Relaxed structures from a DFT study of Be on In's site at the P core of the 30° Shockley partial in InP (F-43m)

They can include metastable forms and reference structures, such as a clean host or a free molecule. Learned potentials proposed many of the starting structures, and made any amorphous part.

The defect in the dipole's cell (BeIn287P288, charge -1), relaxed in r2SCAN:
576
Lattice="22.3452 -20.4671 0.9988 21.172 20.4671 -0.9253 0 0 16.707" pbc="T T T"
P 13.006 9.775 -0.403
In 27.548 7.221 -0.255
P 27.515 9.778 -0.255
In 15.432 10.622 -0.273
In 29.91 10.652 -0.338
P 17.89 6.383 -0.227
P 25.142 6.373 -0.195
In 20.307 7.224 -0.191
P 20.285 9.781 -0.206
In 22.698 10.629 -0.201
P 15.468 13.186 -0.247
P 22.705 13.186 -0.16
In 17.892 14.039 -0.17
In 25.112 14.039 -0.194
In 25.214 3.817 -0.136
P 17.97 16.599 -0.075
P 25.143 16.594 -0.109
In 20.395 17.469 -0.053
In 22.927 0.412 0.021
In 15.758 0.427 0.063
In 27.994 -2.982 0.233
In 13.526 -2.922 0.326
P 30.531 -7.236 0.392
P 32.976 -3.743 0.368
P 13.391 -0.369 0.371
In 11.178 -6.541 0.493
In 32.95 -6.325 0.484
P 11.236 -4.031 0.516
P 8.742 -7.275 0.624
In 6.364 -3.002 0.744
In 35.418 -2.928 0.85
P 6.444 -0.445 0.904
In 4.107 0.464 1.011
P 42.971 -0.439 1.103
In 40.575 0.426 1.169
P 4.421 3.003 1.25
P 35.622 -0.395 1.281
In 6.88 3.819 1.313
P 6.931 6.381 1.425
In 35.927 3.888 1.519
P 35.969 6.44 1.559
In 9.377 7.184 1.62
P 10.194 -0.53 1.672
P 11.904 2.627 1.742
P 33.522 3.127 1.69
In 31.145 7.29 1.704
P 31.13 9.835 1.732
In 11.797 10.665 1.664
In 14.22 3.739 1.843
P 14.224 6.323 1.763
P 28.762 6.386 1.827
P 16.646 9.763 1.824
In 26.318 10.637 1.84
In 28.824 3.825 1.888
P 21.524 6.377 1.903
In 16.642 7.195 1.85
In 23.935 7.225 1.893
P 23.909 9.783 1.884
In 19.065 10.621 1.881
P 19.092 13.183 1.921
P 26.322 13.195 1.878
In 21.507 14.042 1.937
P 31.263 -0.455 1.977
Be 12.174 0.384 2.045
P 19.178 2.976 1.952
P 26.425 2.968 1.956
In 21.588 3.82 1.968
P 21.573 16.601 2.031
In 23.987 17.468 2.004
P 24.167 -0.442 2.107
In 19.323 0.425 2.132
In 26.569 0.413 2.07
P 16.928 -0.423 2.182
P 19.533 -17.48 2.299
In 21.942 -16.619 2.252
P 22.007 -14.06 2.337
In 24.426 -13.212 2.343
In 21.991 -6.39 2.339
P 21.923 -3.836 2.261
In 17.086 -2.971 2.297
In 24.336 -2.993 2.269
In 33.508 0.66 2.332
In 17.199 -13.186 2.399
P 24.445 -10.652 2.373
P 17.198 -10.632 2.427
In 19.607 -9.789 2.376
In 26.868 -9.81 2.418
P 19.579 -7.234 2.357
P 26.856 -7.25 2.385
In 14.745 -6.38 2.448
P 14.696 -3.832 2.405
P 29.232 -3.842 2.356
In 31.652 -2.953 2.393
In 29.28 -6.401 2.46
In 10 -3.001 2.483
P 31.732 -10.7 2.563
In 12.374 -9.81 2.569
P 12.355 -7.263 2.613
P 34.164 -7.224 2.6
In 7.551 -6.405 2.719
In 36.599 -6.402 2.828
P 7.6 -3.854 2.776
In 7.96 0.413 2.793
P 36.661 -3.841 2.92
In 39.109 -3.008 3.019
P 2.987 -0.439 3.105
P 39.375 -0.458 3.239
In 0.599 0.436 3.164
In 36.983 0.375 3.351
P 8.155 2.925 3.383
P 37.1 2.96 3.572
In 10.645 3.649 3.694
P 10.6 6.257 3.715
In 34.773 7.273 3.666
In 32.379 3.987 3.806
P 32.344 6.515 3.796
In 12.999 7.195 3.824
P 13.007 9.774 3.77
In 29.926 10.666 3.832
P 17.882 6.366 3.949
In 27.555 7.238 3.917
P 27.526 9.794 3.919
In 15.43 10.629 3.9
P 15.457 13.195 3.928
P 15.513 2.963 3.961
P 30.034 2.967 3.963
In 17.932 3.805 4.023
In 25.213 3.821 4.037
P 25.15 6.379 3.978
In 20.299 7.217 3.984
P 20.286 9.777 3.969
In 22.7 10.633 3.974
P 22.72 13.194 4.014
In 17.882 14.039 4.01
In 25.131 14.056 3.978
P 13.055 -0.36 4.087
In 30.119 0.386 4.105
P 22.811 2.97 4.062
P 17.948 16.598 4.114
P 25.205 16.618 4.062
In 20.37 17.465 4.127
P 27.728 -0.454 4.196
P 20.57 -0.436 4.204
In 15.528 0.407 4.177
In 22.963 0.417 4.187
P 23.138 -17.472 4.339
In 25.563 -16.615 4.344
In 20.709 -2.987 4.344
In 18.32 -16.625 4.397
P 25.633 -14.056 4.436
In 20.797 -13.207 4.431
P 23.205 -7.242 4.436
In 18.371 -6.386 4.448
P 18.309 -3.835 4.378
P 25.56 -3.847 4.377
In 27.981 -2.997 4.418
In 13.445 -2.877 4.429
P 18.388 -14.061 4.474
In 28.063 -13.216 4.502
P 28.094 -10.651 4.518
P 20.811 -10.647 4.463
In 15.998 -9.788 4.527
In 23.226 -9.8 4.458
P 15.969 -7.237 4.516
In 25.626 -6.403 4.462
P 32.991 -3.732 4.543
P 13.6 -10.652 4.623
In 30.525 -9.807 4.629
P 30.535 -7.23 4.568
In 11.115 -6.337 4.67
In 32.954 -6.317 4.659
P 11.058 -3.755 4.69
P 8.736 -7.25 4.798
In 6.452 -2.983 4.9
In 35.459 -2.971 5.021
P 6.769 -0.427 4.977
In 4.323 0.427 5.131
In 33.594 0.652 5.132
P 42.889 -0.442 5.292
In 40.499 0.43 5.373
P 4.458 2.983 5.414
P 35.842 -0.471 5.484
In 6.904 3.808 5.462
P 6.941 6.373 5.585
In 35.953 3.897 5.679
P 35.977 6.446 5.742
In 9.383 7.174 5.77
In 11.797 10.665 5.836
P 11.844 2.884 5.925
P 33.565 3.104 5.863
P 14.23 6.357 5.943
In 31.138 7.301 5.901
P 31.127 9.844 5.912
In 14.27 3.788 6.025
In 28.812 3.83 6.03
P 28.756 6.391 6
In 16.654 7.212 6.024
P 16.65 9.776 5.996
In 26.31 10.621 6.016
P 19.18 2.973 6.123
P 26.415 2.968 6.13
In 21.591 3.816 6.142
P 21.523 6.373 6.077
In 23.934 7.218 6.066
P 23.902 9.775 6.059
In 19.071 10.625 6.055
P 19.098 13.185 6.092
P 26.3 13.175 6.06
In 21.513 14.045 6.107
P 16.91 -0.426 6.23
P 31.468 -0.383 6.181
In 19.314 0.42 6.248
P 21.582 16.605 6.194
In 23.994 17.481 6.157
P 24.141 -0.446 6.3
In 26.532 0.413 6.271
In 21.928 -16.615 6.431
P 21.918 -3.837 6.448
In 17.076 -2.972 6.443
In 12.128 0.367 6.417
P 19.516 -17.477 6.477
P 22.002 -14.056 6.515
In 24.419 -13.201 6.521
P 24.446 -10.642 6.55
P 19.576 -7.233 6.543
In 21.988 -6.392 6.521
P 14.678 -3.819 6.491
P 29.258 -3.819 6.53
In 24.331 -2.996 6.451
In 17.206 -13.183 6.576
P 17.2 -10.628 6.613
In 19.609 -9.787 6.558
In 26.871 -9.8 6.597
P 26.865 -7.238 6.562
In 14.744 -6.375 6.59
In 29.292 -6.384 6.636
In 31.681 -2.909 6.569
P 31.735 -10.708 6.731
In 12.374 -9.815 6.703
P 12.356 -7.268 6.697
P 34.162 -7.225 6.775
In 7.529 -6.445 6.905
In 9.928 -3.093 6.914
In 36.596 -6.406 7.016
P 7.528 -3.901 6.997
P 36.649 -3.846 7.127
In 39.089 -2.994 7.208
P 3.021 -0.424 7.186
In 7.695 0.434 7.225
In 0.623 0.436 7.278
P 39.316 -0.441 7.463
In 36.923 0.454 7.606
P 8.098 2.958 7.586
P 9.952 -0.621 7.72
P 37.101 3.01 7.763
In 34.76 7.287 7.842
In 10.572 3.728 7.943
P 10.579 6.312 7.908
P 13.007 9.787 7.947
In 32.364 3.904 7.954
P 32.352 6.459 7.962
In 12.998 7.211 8.008
In 29.908 10.646 8.013
P 15.552 2.974 8.14
P 29.998 3 8.129
P 17.893 6.387 8.125
In 27.547 7.218 8.098
P 20.285 9.782 8.147
P 27.513 9.774 8.098
In 15.435 10.629 8.078
P 15.469 13.192 8.105
In 30.173 0.451 8.211
P 22.805 2.966 8.242
In 17.96 3.833 8.196
In 25.212 3.815 8.217
P 25.14 6.371 8.157
In 20.311 7.225 8.161
In 22.698 10.628 8.152
P 22.701 13.185 8.193
In 17.894 14.042 8.182
In 25.108 14.037 8.157
P 25.134 16.592 8.242
P 27.779 -0.437 8.344
P 17.97 16.601 8.277
In 20.396 17.471 8.299
P 13.497 -0.47 8.433
P 20.508 -0.43 8.377
In 15.841 0.434 8.365
In 22.917 0.41 8.369
P 23.145 -17.474 8.503
In 25.571 -16.617 8.5
P 18.277 -3.823 8.549
In 20.685 -2.98 8.518
In 18.332 -16.614 8.584
P 25.638 -14.058 8.601
In 20.801 -13.202 8.612
P 20.817 -10.643 8.642
In 23.231 -9.797 8.638
P 23.212 -7.239 8.613
In 18.352 -6.379 8.625
In 25.632 -6.396 8.639
P 25.572 -3.839 8.553
In 13.547 -3.021 8.628
In 27.994 -2.983 8.588
P 18.392 -14.052 8.656
In 28.07 -13.227 8.668
P 28.095 -10.66 8.692
In 15.979 -9.776 8.702
P 15.941 -7.218 8.69
P 30.532 -7.238 8.743
P 32.977 -3.744 8.722
P 13.572 -10.623 8.801
In 30.526 -9.815 8.8
In 11.177 -6.559 8.838
In 32.951 -6.325 8.836
P 11.227 -4.047 8.848
P 8.737 -7.281 8.975
In 6.353 -3.004 9.092
In 35.419 -2.928 9.203
P 6.403 -0.442 9.229
In 4.071 0.468 9.351
P 42.973 -0.437 9.456
In 40.576 0.426 9.523
P 35.623 -0.395 9.635
P 4.415 3.004 9.603
In 6.871 3.828 9.663
P 6.927 6.386 9.778
In 35.927 3.89 9.873
P 35.968 6.442 9.914
P 9.984 -0.635 9.967
P 33.522 3.128 10.044
In 9.368 7.197 9.972
In 11.798 10.67 10.018
P 11.896 2.922 10.081
P 14.245 6.383 10.117
In 31.144 7.289 10.057
P 31.129 9.834 10.085
In 14.305 3.823 10.197
In 28.823 3.824 10.241
P 28.761 6.385 10.181
In 16.668 7.227 10.204
In 23.934 7.222 10.247
P 16.655 9.787 10.178
P 23.905 9.779 10.237
In 19.075 10.632 10.235
In 26.313 10.628 10.194
P 26.308 13.184 10.231
P 31.264 -0.455 10.331
P 19.179 2.976 10.306
P 26.423 2.967 10.31
In 21.59 3.82 10.321
P 21.523 6.376 10.257
P 19.095 13.192 10.274
In 21.51 14.046 10.291
In 26.561 0.411 10.423
P 21.572 16.604 10.385
In 23.985 17.471 10.358
P 16.928 -0.422 10.527
P 24.157 -0.441 10.46
In 12.254 0.408 10.475
In 19.329 0.425 10.481
In 21.943 -16.618 10.606
P 21.916 -3.832 10.614
In 17.09 -2.974 10.648
In 24.331 -2.992 10.622
P 19.534 -17.48 10.653
P 22.009 -14.059 10.691
In 24.427 -13.212 10.697
P 24.447 -10.652 10.727
In 19.605 -9.786 10.73
P 26.857 -7.25 10.739
P 19.573 -7.23 10.711
In 21.987 -6.388 10.692
P 29.233 -3.845 10.709
In 31.652 -2.954 10.747
In 33.509 0.66 10.686
In 17.197 -13.18 10.753
P 17.193 -10.623 10.782
In 26.87 -9.811 10.772
In 14.745 -6.388 10.8
In 29.282 -6.404 10.814
P 14.695 -3.833 10.756
In 9.97 -3.094 10.832
P 31.731 -10.692 10.916
In 12.372 -9.81 10.923
P 12.352 -7.261 10.967
P 34.165 -7.22 10.954
In 7.536 -6.431 11.072
P 7.565 -3.881 11.131
In 36.6 -6.4 11.181
In 7.841 0.427 11.158
P 36.662 -3.839 11.274
In 39.111 -3.007 11.373
P 2.987 -0.437 11.463
In 0.598 0.436 11.52
P 39.377 -0.457 11.594
In 36.984 0.375 11.705
P 8.146 2.928 11.737
P 37.101 2.961 11.926
In 34.773 7.276 12.02
In 10.608 3.714 12.122
P 10.589 6.302 12.086
P 32.344 6.516 12.15
P 13.007 9.785 12.127
In 32.379 3.987 12.16
In 13.004 7.209 12.191
In 29.926 10.663 12.187
P 15.524 2.972 12.324
P 30.034 2.967 12.317
P 17.887 6.375 12.305
P 25.15 6.378 12.333
In 20.305 7.221 12.341
In 27.554 7.237 12.271
P 20.288 9.781 12.324
P 27.525 9.793 12.273
In 15.432 10.635 12.257
In 22.702 10.634 12.329
P 15.458 13.2 12.283
In 25.13 14.054 12.335
P 22.809 2.969 12.417
In 17.947 3.816 12.381
In 25.212 3.82 12.391
P 22.719 13.194 12.368
In 17.884 14.042 12.365
P 25.2 16.616 12.417
P 27.726 -0.454 12.547
In 22.954 0.416 12.543
In 30.118 0.386 12.458
P 17.95 16.601 12.468
In 20.372 17.466 12.483
P 20.555 -0.433 12.568
In 15.649 0.424 12.589
P 23.138 -17.473 12.693
In 18.32 -16.624 12.75
In 25.562 -16.614 12.7
P 18.303 -3.831 12.735
P 25.559 -3.847 12.729
In 20.706 -2.984 12.7
P 13.212 -0.42 12.734
P 18.388 -14.06 12.826
P 25.634 -14.056 12.791
In 20.798 -13.206 12.784
P 20.81 -10.645 12.815
In 23.226 -9.8 12.81
P 23.204 -7.241 12.787
In 18.367 -6.384 12.804
In 25.625 -6.403 12.815
In 13.473 -2.967 12.833
In 27.98 -2.998 12.771
In 28.063 -13.215 12.861
P 28.095 -10.651 12.874
In 15.994 -9.778 12.885
P 15.96 -7.224 12.883
P 30.536 -7.232 12.924
P 32.991 -3.732 12.896
P 13.599 -10.648 12.979
In 30.527 -9.81 12.99
In 11.113 -6.341 13.03
In 32.955 -6.318 13.014
P 11.054 -3.752 13.052
P 8.734 -7.252 13.152
In 6.447 -2.994 13.265
In 35.459 -2.971 13.375
P 6.763 -0.437 13.363
In 4.316 0.425 13.499
In 33.594 0.653 13.485
P 42.895 -0.441 13.652
In 40.503 0.429 13.728
P 35.842 -0.471 13.838
P 4.458 2.982 13.77
In 6.904 3.806 13.832
P 6.941 6.371 13.944
In 35.953 3.897 14.032
P 35.977 6.447 14.095
P 33.565 3.104 14.216
In 9.381 7.174 14.161
In 11.796 10.664 14.197
P 11.847 2.878 14.298
P 14.23 6.358 14.301
In 31.139 7.302 14.256
P 31.128 9.845 14.268
In 14.27 3.79 14.393
In 28.812 3.831 14.384
P 21.524 6.374 14.433
P 28.757 6.392 14.354
In 16.654 7.213 14.381
In 23.935 7.22 14.421
P 16.65 9.777 14.351
P 23.904 9.777 14.414
In 19.071 10.626 14.41
In 26.312 10.624 14.371
P 19.099 13.186 14.446
P 26.304 13.178 14.414
P 31.468 -0.383 14.533
P 19.182 2.975 14.483
P 26.416 2.969 14.484
In 21.593 3.817 14.498
In 21.514 14.046 14.463
P 21.584 16.605 14.55
In 23.997 17.48 14.516
In 19.321 0.423 14.634
In 26.531 0.413 14.623
P 16.919 -0.428 14.663
P 24.14 -0.446 14.653
P 19.516 -17.477 14.83
In 21.928 -16.615 14.785
P 21.918 -3.837 14.8
In 17.081 -2.977 14.811
In 24.331 -2.996 14.804
P 22.002 -14.056 14.868
In 17.206 -13.182 14.928
In 24.419 -13.201 14.876
P 24.446 -10.642 14.902
In 19.609 -9.787 14.91
P 19.576 -7.232 14.895
P 26.865 -7.238 14.915
In 21.988 -6.392 14.873
P 14.681 -3.811 14.919
P 29.258 -3.819 14.882
In 31.681 -2.909 14.922
P 17.199 -10.628 14.965
In 26.871 -9.801 14.952
In 14.743 -6.368 14.973
In 29.292 -6.383 14.99
In 12.139 0.402 14.987
P 31.735 -10.708 15.097
In 12.374 -9.81 15.059
P 12.355 -7.262 15.058
P 34.162 -7.225 15.132
In 7.534 -6.441 15.262
In 9.941 -3.074 15.298
In 36.596 -6.406 15.373
P 7.542 -3.897 15.354
P 36.649 -3.846 15.482
In 39.089 -2.994 15.563
P 3.032 -0.425 15.558
In 0.632 0.435 15.639
In 7.715 0.442 15.606
P 39.316 -0.441 15.816
P 8.117 2.961 15.944
In 36.923 0.454 15.959
P 9.967 -0.607 16.135
P 37.101 3.01 16.116
In 34.76 7.287 16.195
In 32.365 3.904 16.307
P 10.586 6.266 16.278
P 32.352 6.459 16.316
In 10.619 3.661 16.385
In 12.992 7.195 16.375
P 15.545 2.972 16.499
P 29.998 3 16.482
In 30.174 0.451 16.563
P 22.808 2.967 16.598
In 17.95 3.828 16.554
P 20.522 -0.431 16.746
P 27.78 -0.437 16.695
P 23.146 -17.474 16.857
In 18.332 -16.615 16.937
In 25.572 -16.619 16.858
P 18.286 -3.827 16.911
P 25.573 -3.839 16.905
In 20.691 -2.983 16.876
P 18.392 -14.054 17.007
P 25.637 -14.059 16.955
In 20.801 -13.203 16.965
In 28.069 -13.23 17.028
P 28.094 -10.661 17.046
P 20.817 -10.644 16.994
In 23.231 -9.797 16.99
P 23.213 -7.239 16.965
In 18.356 -6.381 16.981
In 25.632 -6.396 16.991
In 15.981 -9.782 17.058
P 15.948 -7.226 17.054
P 13.573 -10.624 17.155
In 30.523 -9.813 17.161
